Crystal record: Al4AsPS3 (P-6m2)

Al4AsPS3 was derived from Al4P2S3 (P-6m2; itself a randomly generated crystal) by replacing 50% of the P by As in an ordered pattern.

Structure relaxed by PBE in our DFT code. Relaxed separately: the machine-learned potential PET-OMAD-S and PBE+D3 (VASP).

Computing times, on virtual CPUs of a shared Intel Xeon (Granite Rapids) server
Method | k-points | One run
PBE (our DFT code) | 5×5×10 | 45 s on 1 CPU
PBE+D3 (VASP) | 5×5×10 | not given
r2SCAN+D3(BJ) (GPAW) | 5×5×10 | not given
PET-OMAD-S | n/a | under 1 s on 1 CPU
One run is the wall time to compute the 9-atom cell from scratch, at fixed geometry with those k-points, plus any analysis of its bands, orbitals and charges, which differs between methods.

A machine-learned potential finds that this structure, once disturbed, distorts and gains at least 68 meV per atom. The density of states is a broadened average over interpolated bands, and can be 20% or more from the value at the Fermi level itself. The formation energy's elemental references include orthorhombic P and the S8 molecule.

The crystal is hexagonal, P-6m2 (No. 187), with a = 7.571 Å, c = 3.571 Å. Its sites are Al 3k (0.3010, 0.1505, 1/2), 1c (1/3, 2/3, 0); As 1a (0, 0, 0); P 1f (2/3, 1/3, 1/2); S 3k (0.2027, 0.4054, 1/2).

Formation energy (eV/atom): PBE gives −0.453, PET-OMAD-S gives −0.493, PBE+D3 gives −0.503
Volume per atom (Å³): PBE gives 19.70, PET-OMAD-S gives 19.12, PBE+D3 gives 19.23
Bulk modulus (GPa): PBE gives 75, PET-OMAD-S gives 81
Density of states within 0.4 eV of E_F (states/eV per atom): PBE gives 0.16, PBE+D3 gives 0.16
Shear modulus (GPa): PBE gives 15, PET-OMAD-S gives 18

It has no band gap in PBE.

At 0 K, PBE finds no imaginary vibration at the zone centre, though PET-OMAD-S finds a vibration that is very soft or unstable.